Relaxed surfaces of V6O11 (P-1)

Miller indices refer to the conventional cell with roughly a = 5.5 Å, b = 7.0 Å, c = 9.6 Å, alpha = 90.0°, beta = 79.5°, gamma = 70.9°. A slab's termination, or an adsorbate's site, needn't be the most stable one. Unless it was free, the lattice is the bulk crystal's, which may come from another functional.

A (103) slab (66 O and 36 V atoms, net moment 48 μB), relaxed in r2SCAN+U with the first 32 atoms held:
102
Lattice="6.9589 0 0 2.04 16.8892 0 0 0 23.1497" pbc="T T F"
O 6.459 0.355 5.883
O 2.118 10.45 6.169
O 7.377 3.534 6.306
O 3.187 12.974 6.416
O 4.306 15.686 6.504
O 2.882 1.666 6.726
O 4.193 4.348 6.712
O 1.987 5.623 6.832
V 2.338 3.595 6.897
O 5.528 7.042 6.952
V 5.861 3.464 7.121
O 3.26 8.103 7.053
V 2.646 11.584 7.247
V 3.732 6.241 7.31
O 6.712 9.723 7.254
O 4.471 10.718 7.327
V 6.291 0.155 7.44
V 7.186 6.121 7.43
O 5.657 13.323 7.353
V 3.949 14.352 7.443
V 1.576 9.042 7.503
V 2.873 0.259 7.63
V 4.983 8.876 7.582
O 7.907 12.297 7.67
V 6.142 11.518 7.822
O 6.601 16.142 7.751
V 7.293 14.181 7.881
O 2.066 15.123 7.931
O 5.579 1.938 8.006
O 1.057 0.631 8.42
O 6.446 4.738 8.366
O 7.834 7.529 8.506
O 2.32 3.41 8.738
O 2.235 10.206 8.774
O 3.726 6.092 9.015
O 3.416 12.818 8.979
O 4.481 15.421 9.077
O 4.947 8.759 9.287
O 3.464 0.944 9.487
O 6.017 11.447 9.552
O 6.899 14.216 9.693
V 2.703 16.022 9.699
V 1.715 1.93 9.86
O 7.91 16.819 9.866
V 5.26 1.828 9.989
V 6.163 15.989 9.978
O 4.742 3.745 10.131
V 3.032 4.551 10.138
O 6.994 2.692 10.185
O 1.304 5.423 10.277
V 6.5 4.534 10.385
O 6.061 6.455 10.444
V 7.811 7.279 10.359
V 4.351 7.3 10.561
O 2.611 8.142 10.594
O 7.314 9.199 10.563
V 2.078 9.979 10.646
V 3.241 12.703 10.643
V 5.638 9.939 10.829
O 1.498 11.875 10.818
V 6.691 12.763 10.91
O 2.47 14.515 10.966
O 1.317 0.391 11.133
O 3.838 10.909 11.194
O 2.42 3.099 11.414
O 4.888 13.285 11.569
O 3.63 5.786 11.7
O 5.966 15.864 11.661
O 5.118 1.568 11.956
O 5.026 8.479 11.958
O 6.487 4.353 12.232
O 6.279 11.244 12.254
O 0.91 7.139 12.358
O 1.787 9.943 12.65
O 7.351 13.64 12.723
V 2.128 14.547 12.671
V 1.208 0.315 12.851
O 2.756 12.701 12.977
O 8.475 16.318 13.039
V 2.371 2.984 13.116
V 4.49 11.645 13.05
V 5.77 2.771 13.164
V 7.994 11.724 13.216
V 5.469 14.421 13.182
V 7.126 5.743 13.312
O 3.74 15.381 13.271
V 4.666 0.291 13.416
O 2.878 1.117 13.361
O 0.649 2.112 13.424
V 3.628 5.621 13.399
O 4.102 3.757 13.637
V 1.493 8.43 13.572
O 1.84 4.824 13.763
V 5.006 8.292 13.8
O 5.365 6.269 13.892
O 4.46 10.236 13.945
O 3.153 7.554 13.992
O 5.124 13.081 14.136
O 6.183 15.752 14.231
O 6.929 8.39 14.382
O 5.251 1.353 14.528
O 7.83 11.479 14.766

A (103) slab with O2H added as an adsorbate (1 H, 68 O and 36 V atoms, net moment 47 μB), relaxed in r2SCAN+U with the first 32 atoms held:
105
Lattice="6.9589 0 0 2.04 16.8892 0 0 0 23.1497" pbc="T T F"
O 6.459 0.355 5.883
O 2.118 10.45 6.169
O 7.377 3.534 6.306
O 3.187 12.974 6.416
O 4.306 15.686 6.504
O 2.882 1.666 6.726
O 4.193 4.348 6.712
O 1.987 5.623 6.832
V 2.338 3.595 6.897
O 5.528 7.042 6.952
V 5.861 3.464 7.121
O 3.26 8.103 7.053
V 2.646 11.584 7.247
V 3.732 6.241 7.31
O 6.712 9.723 7.254
O 4.471 10.718 7.327
V 6.291 0.155 7.44
V 7.186 6.121 7.43
O 5.657 13.323 7.353
V 3.949 14.352 7.443
V 1.576 9.042 7.503
V 2.873 0.259 7.63
V 4.983 8.876 7.582
O 7.907 12.297 7.67
V 6.142 11.518 7.822
O 6.601 16.142 7.751
V 7.293 14.181 7.881
O 2.066 15.123 7.931
O 5.579 1.938 8.006
O 1.057 0.631 8.42
O 6.446 4.738 8.366
O 7.834 7.529 8.506
O 2.321 3.395 8.733
O 2.221 10.202 8.762
O 3.733 6.076 9.011
O 3.423 12.831 8.977
O 4.485 15.437 9.075
O 4.91 8.781 9.292
O 3.486 0.966 9.501
O 6.027 11.442 9.551
O 6.906 14.227 9.693
V 2.713 16.019 9.696
V 1.716 1.934 9.843
O 7.912 16.858 9.868
V 6.174 16.003 9.973
V 5.283 1.844 10.136
O 7.021 2.634 10.145
O 4.76 3.692 10.13
V 3.048 4.551 10.143
V 6.5 4.586 10.273
O 1.359 5.431 10.27
O 6.038 6.545 10.419
V 7.804 7.217 10.437
V 4.325 7.303 10.547
O 2.559 8.114 10.619
O 7.267 9.163 10.594
V 3.249 12.702 10.641
V 2.061 9.97 10.678
V 5.643 9.929 10.83
O 1.505 11.881 10.825
V 6.701 12.763 10.904
O 2.48 14.522 10.96
O 1.348 0.386 11.114
O 3.856 10.926 11.19
O 2.429 3.083 11.377
O 4.901 13.301 11.564
O 5.99 15.89 11.649
O 3.659 5.781 11.668
O 4.97 8.523 11.941
O 5.188 1.622 11.998
O 6.473 4.358 12.207
O 6.283 11.237 12.243
O 0.861 6.977 12.488
O 1.77 9.915 12.675
O 7.363 13.646 12.709
V 2.144 14.549 12.67
V 1.252 0.311 12.831
V 4.494 11.656 13.044
O 2.765 12.709 12.974
O 8.509 16.333 13.032
V 2.411 2.974 13.089
V 8 11.72 13.217
V 5.493 14.426 13.174
O 2.931 1.115 13.342
O 3.765 15.378 13.266
V 4.721 0.318 13.423
O 0.71 2.083 13.398
V 5.844 2.869 13.413
V 7.019 5.482 13.419
V 3.621 5.648 13.375
V 1.431 8.362 13.537
O 4.099 3.765 13.61
O 1.895 4.809 13.69
O 5.374 6.335 13.775
V 4.995 8.325 13.776
O 3.135 7.533 13.983
O 4.441 10.263 13.95
O 5.145 13.095 14.132
O 6.223 15.769 14.205
O 6.866 8.505 14.356
O 5.283 1.347 14.585
O 6.643 4.176 14.838
O 7.831 11.545 14.773
O 5.714 4.582 15.866
H 6.241 4.38 16.653

A (103) slab with O2H added as an adsorbate (1 H, 68 O and 36 V atoms, net moment 45 μB), relaxed in r2SCAN+U with the first 32 atoms held:
105
Lattice="6.9589 0 0 2.04 16.8892 0 0 0 23.1497" pbc="T T F"
O 6.459 0.355 5.883
O 2.118 10.45 6.169
O 7.377 3.534 6.306
O 3.187 12.974 6.416
O 4.306 15.686 6.504
O 2.882 1.666 6.726
O 4.193 4.348 6.712
O 1.987 5.623 6.832
V 2.338 3.595 6.897
O 5.528 7.042 6.952
V 5.861 3.464 7.121
O 3.26 8.103 7.053
V 2.646 11.584 7.247
V 3.732 6.241 7.31
O 6.712 9.723 7.254
O 4.471 10.718 7.327
V 6.291 0.155 7.44
V 7.186 6.121 7.43
O 5.657 13.323 7.353
V 3.949 14.352 7.443
V 1.576 9.042 7.503
V 2.873 0.259 7.63
V 4.983 8.876 7.582
O 7.907 12.297 7.67
V 6.142 11.518 7.822
O 6.601 16.142 7.751
V 7.293 14.181 7.881
O 2.066 15.123 7.931
O 5.579 1.938 8.006
O 1.057 0.631 8.42
O 6.446 4.738 8.366
O 7.834 7.529 8.506
O 2.314 3.393 8.732
O 2.221 10.202 8.749
O 3.724 6.071 9.013
O 3.428 12.835 8.978
O 4.489 15.441 9.076
O 4.897 8.79 9.301
O 3.506 0.971 9.503
O 6.029 11.437 9.552
O 6.904 14.228 9.697
V 2.715 16.019 9.694
V 1.716 1.929 9.847
O 7.915 16.859 9.869
V 6.178 16.005 9.974
O 7.003 2.64 10.147
O 4.746 3.683 10.13
V 3.033 4.543 10.137
V 5.28 1.844 10.151
V 6.487 4.584 10.267
O 1.354 5.426 10.279
O 6.025 6.543 10.409
V 7.792 7.206 10.433
V 4.31 7.307 10.538
O 2.543 8.097 10.636
O 7.227 9.179 10.598
V 3.257 12.703 10.641
V 2.071 9.969 10.696
V 5.65 9.918 10.83
O 1.513 11.883 10.828
V 6.71 12.759 10.899
O 2.483 14.521 10.96
O 1.355 0.381 11.111
O 3.882 10.926 11.187
O 2.424 3.087 11.395
O 4.912 13.304 11.565
O 3.663 5.77 11.688
O 5.998 15.901 11.656
O 4.967 8.52 11.942
O 5.185 1.629 11.988
O 6.478 4.359 12.203
O 6.282 11.221 12.232
O 7.772 6.963 12.507
O 1.76 9.907 12.69
O 7.366 13.64 12.705
V 2.149 14.543 12.669
V 1.257 0.307 12.828
V 4.495 11.639 13.045
O 2.772 12.7 12.975
O 8.512 16.327 13.025
V 2.422 2.975 13.102
V 8.004 11.713 13.219
V 5.495 14.411 13.171
O 2.937 1.111 13.343
O 3.77 15.37 13.265
V 4.718 0.297 13.418
O 0.709 2.079 13.373
V 5.864 2.857 13.428
V 7.045 5.427 13.428
V 3.631 5.645 13.38
V 1.409 8.346 13.537
O 4.109 3.768 13.625
O 1.893 4.808 13.713
O 5.369 6.294 13.842
V 4.986 8.291 13.775
O 4.439 10.25 13.949
O 3.113 7.52 13.985
O 5.15 13.084 14.131
O 6.227 15.758 14.208
O 6.84 8.515 14.356
O 5.29 1.333 14.575
O 7.828 11.559 14.776
O 6.512 4.184 14.881
O 0.533 3.577 15.75
H 7.046 3.716 16.599

A (103) slab with O2H added as an adsorbate (1 H, 68 O and 36 V atoms, net moment 47 μB), relaxed in r2SCAN+U with the first 32 atoms held:
105
Lattice="6.9589 0 0 2.04 16.8892 0 0 0 23.1497" pbc="T T F"
O 6.459 0.355 5.883
O 2.118 10.45 6.169
O 7.377 3.534 6.306
O 3.187 12.974 6.416
O 4.306 15.686 6.504
O 2.882 1.666 6.726
O 4.193 4.348 6.712
O 1.987 5.623 6.832
V 2.338 3.595 6.897
O 5.528 7.042 6.952
V 5.861 3.464 7.121
O 3.26 8.103 7.053
V 2.646 11.584 7.247
V 3.732 6.241 7.31
O 6.712 9.723 7.254
O 4.471 10.718 7.327
V 6.291 0.155 7.44
V 7.186 6.121 7.43
O 5.657 13.323 7.353
V 3.949 14.352 7.443
V 1.576 9.042 7.503
V 2.873 0.259 7.63
V 4.983 8.876 7.582
O 7.907 12.297 7.67
V 6.142 11.518 7.822
O 6.601 16.142 7.751
V 7.293 14.181 7.881
O 2.066 15.123 7.931
O 5.579 1.938 8.006
O 1.057 0.631 8.42
O 6.446 4.738 8.366
O 7.834 7.529 8.506
O 2.329 3.41 8.729
O 2.218 10.197 8.75
O 3.712 6.094 9.009
O 3.42 12.821 8.971
O 4.483 15.427 9.075
O 4.916 8.773 9.294
O 3.476 0.954 9.485
O 6.032 11.432 9.553
O 6.899 14.216 9.694
V 2.706 16.022 9.699
V 1.714 1.924 9.851
O 7.917 16.824 9.863
V 5.278 1.838 10
V 6.17 15.995 9.974
V 3.043 4.548 10.118
O 7.002 2.727 10.186
O 4.761 3.77 10.151
O 1.325 5.436 10.279
V 6.498 4.572 10.449
O 6.03 6.491 10.428
V 7.801 7.242 10.447
V 4.318 7.299 10.542
O 2.567 8.112 10.618
O 7.25 9.143 10.596
V 3.248 12.702 10.634
V 2.064 9.974 10.684
V 5.635 9.927 10.83
O 1.505 11.878 10.82
V 6.699 12.758 10.902
O 2.479 14.516 10.963
O 1.324 0.393 11.129
O 3.867 10.923 11.176
O 2.461 3.069 11.363
O 4.896 13.286 11.566
O 3.618 5.786 11.663
O 5.983 15.865 11.657
O 4.965 8.513 11.937
O 5.165 1.578 11.963
O 6.28 11.228 12.244
O 6.542 4.405 12.268
O 7.791 7.024 12.506
O 1.779 9.929 12.68
O 7.361 13.639 12.71
V 2.143 14.546 12.669
V 1.239 0.309 12.848
V 4.487 11.664 13.036
O 2.762 12.705 12.974
O 8.503 16.321 13.037
V 2.434 2.957 13.063
V 5.826 2.798 13.167
V 7.995 11.728 13.221
V 5.493 14.429 13.176
O 2.925 1.095 13.346
O 3.761 15.379 13.268
V 4.711 0.297 13.422
O 0.707 2.112 13.427
V 3.59 5.621 13.358
O 4.145 3.76 13.598
V 7.066 5.729 13.63
V 1.407 8.423 13.581
O 1.903 4.721 13.655
O 5.342 6.299 13.788
V 4.94 8.357 13.776
O 4.399 10.259 13.936
O 3.12 7.535 13.967
O 5.139 13.087 14.126
O 6.219 15.755 14.227
O 6.796 8.594 14.295
O 5.295 1.364 14.529
O 7.829 11.543 14.776
O 7.533 6.076 15.406
O 6.956 4.738 15.5
H 0.799 4.197 15.6

A (103) slab with O2H added as an adsorbate (1 H, 68 O and 36 V atoms, net moment 47 μB), relaxed in r2SCAN+U with the first 32 atoms held:
105
Lattice="6.9589 0 0 2.04 16.8892 0 0 0 23.1497" pbc="T T F"
O 6.459 0.355 5.883
O 2.118 10.45 6.169
O 7.377 3.534 6.306
O 3.187 12.974 6.416
O 4.306 15.686 6.504
O 2.882 1.666 6.726
O 4.193 4.348 6.712
O 1.987 5.623 6.832
V 2.338 3.595 6.897
O 5.528 7.042 6.952
V 5.861 3.464 7.121
O 3.26 8.103 7.053
V 2.646 11.584 7.247
V 3.732 6.241 7.31
O 6.712 9.723 7.254
O 4.471 10.718 7.327
V 6.291 0.155 7.44
V 7.186 6.121 7.43
O 5.657 13.323 7.353
V 3.949 14.352 7.443
V 1.576 9.042 7.503
V 2.873 0.259 7.63
V 4.983 8.876 7.582
O 7.907 12.297 7.67
V 6.142 11.518 7.822
O 6.601 16.142 7.751
V 7.293 14.181 7.881
O 2.066 15.123 7.931
O 5.579 1.938 8.006
O 1.057 0.631 8.42
O 6.446 4.738 8.366
O 7.834 7.529 8.506
O 2.331 3.409 8.734
O 2.216 10.2 8.774
O 3.72 6.083 9.014
O 3.419 12.823 8.976
O 4.486 15.434 9.073
O 4.913 8.78 9.287
O 3.498 0.963 9.486
O 6.024 11.444 9.553
O 6.902 14.222 9.69
V 2.702 16.02 9.702
V 1.702 1.914 9.854
O 7.919 16.818 9.874
V 5.287 1.839 10.043
V 6.175 15.999 9.975
O 6.992 2.716 10.147
V 3.065 4.524 10.117
O 4.701 3.813 10.16
O 1.408 5.442 10.25
V 6.535 4.605 10.345
O 6.046 6.544 10.416
V 7.801 7.233 10.43
V 4.322 7.314 10.549
O 2.562 8.124 10.619
O 7.279 9.148 10.591
V 3.242 12.704 10.64
V 2.054 9.978 10.673
V 5.632 9.941 10.829
O 1.497 11.882 10.824
V 6.691 12.768 10.906
O 2.479 14.519 10.966
O 1.331 0.394 11.126
O 3.838 10.923 11.191
O 2.44 3.094 11.345
O 3.619 5.788 11.636
O 4.893 13.3 11.562
O 5.992 15.885 11.659
O 4.962 8.528 11.942
O 5.2 1.63 11.996
O 6.278 11.247 12.248
O 6.544 4.407 12.281
O 7.79 6.985 12.475
O 1.756 9.918 12.666
O 7.362 13.649 12.712
V 2.145 14.55 12.675
V 1.26 0.314 12.85
V 4.488 11.668 13.047
O 2.759 12.707 12.98
O 8.516 16.332 13.04
V 2.449 2.972 13.063
V 7.991 11.723 13.216
V 5.501 14.437 13.173
O 2.949 1.116 13.327
V 5.843 2.833 13.289
V 3.606 5.642 13.337
O 3.77 15.383 13.268
V 4.738 0.312 13.419
O 0.74 2.102 13.459
V 7.061 5.609 13.523
O 4.134 3.771 13.596
V 1.416 8.385 13.559
O 1.921 4.741 13.683
O 5.299 6.368 13.698
V 4.954 8.327 13.775
O 3.093 7.54 13.974
O 4.424 10.274 13.951
O 5.143 13.103 14.128
O 6.224 15.766 14.211
O 6.838 8.459 14.361
O 5.303 1.346 14.568
O 7.815 11.524 14.769
O 6.644 3.988 15.154
H 0.545 3.546 15.272
O 6.982 5.373 15.368

A (103) slab with O2H added as an adsorbate (1 H, 68 O and 36 V atoms, net moment 47 μB), relaxed in r2SCAN+U with the first 32 atoms held:
105
Lattice="6.9589 0 0 2.04 16.8892 0 0 0 23.1497" pbc="T T F"
O 6.459 0.355 5.883
O 2.118 10.45 6.169
O 7.377 3.534 6.306
O 3.187 12.974 6.416
O 4.306 15.686 6.504
O 2.882 1.666 6.726
O 4.193 4.348 6.712
O 1.987 5.623 6.832
V 2.338 3.595 6.897
O 5.528 7.042 6.952
V 5.861 3.464 7.121
O 3.26 8.103 7.053
V 2.646 11.584 7.247
V 3.732 6.241 7.31
O 6.712 9.723 7.254
O 4.471 10.718 7.327
V 6.291 0.155 7.44
V 7.186 6.121 7.43
O 5.657 13.323 7.353
V 3.949 14.352 7.443
V 1.576 9.042 7.503
V 2.873 0.259 7.63
V 4.983 8.876 7.582
O 7.907 12.297 7.67
V 6.142 11.518 7.822
O 6.601 16.142 7.751
V 7.293 14.181 7.881
O 2.066 15.123 7.931
O 5.579 1.938 8.006
O 1.057 0.631 8.42
O 6.446 4.738 8.366
O 7.834 7.529 8.506
O 2.318 3.393 8.723
O 2.222 10.207 8.747
O 3.729 6.081 9.01
O 3.428 12.837 8.976
O 4.49 15.443 9.078
O 4.897 8.795 9.303
O 3.513 0.972 9.494
O 6.026 11.444 9.552
O 6.906 14.231 9.695
V 2.716 16.022 9.692
V 1.711 1.931 9.836
O 7.918 16.861 9.859
V 6.184 16.011 9.97
V 5.282 1.86 10.119
O 7.003 2.658 10.144
O 4.753 3.693 10.141
V 3.036 4.551 10.12
V 6.501 4.598 10.334
O 1.357 5.435 10.264
O 6.024 6.553 10.422
V 7.795 7.211 10.42
V 4.307 7.305 10.545
O 2.544 8.109 10.631
O 7.228 9.187 10.593
V 3.258 12.709 10.637
V 2.074 9.975 10.685
V 5.648 9.926 10.826
O 1.515 11.89 10.828
V 6.709 12.764 10.896
O 2.486 14.523 10.961
O 1.349 0.386 11.115
O 3.88 10.936 11.185
O 2.432 3.077 11.359
O 3.632 5.77 11.639
O 4.911 13.308 11.566
O 6.007 15.897 11.656
O 5.202 1.626 11.946
O 4.952 8.54 11.943
O 6.28 11.226 12.232
O 6.541 4.376 12.285
O 7.783 6.977 12.488
O 1.758 9.913 12.685
O 7.37 13.641 12.706
V 2.151 14.543 12.668
V 1.271 0.3 12.83
V 4.493 11.655 13.044
O 2.769 12.705 12.983
O 8.516 16.328 13.014
V 2.449 2.961 13.058
V 7.999 11.72 13.214
V 5.503 14.42 13.17
O 2.964 1.091 13.314
V 5.875 2.869 13.32
V 3.611 5.628 13.342
O 3.774 15.373 13.269
V 4.731 0.291 13.407
O 0.745 2.066 13.452
V 7.067 5.616 13.523
O 4.136 3.75 13.594
V 1.415 8.384 13.566
O 1.917 4.728 13.681
O 5.306 6.365 13.695
V 4.953 8.32 13.773
O 3.096 7.535 13.974
O 4.425 10.27 13.955
O 5.154 13.092 14.131
O 6.242 15.763 14.214
O 6.835 8.463 14.363
O 5.311 1.351 14.532
O 7.815 11.537 14.767
O 6.673 3.958 15.161
H 0.589 3.544 15.269
O 6.97 5.354 15.366
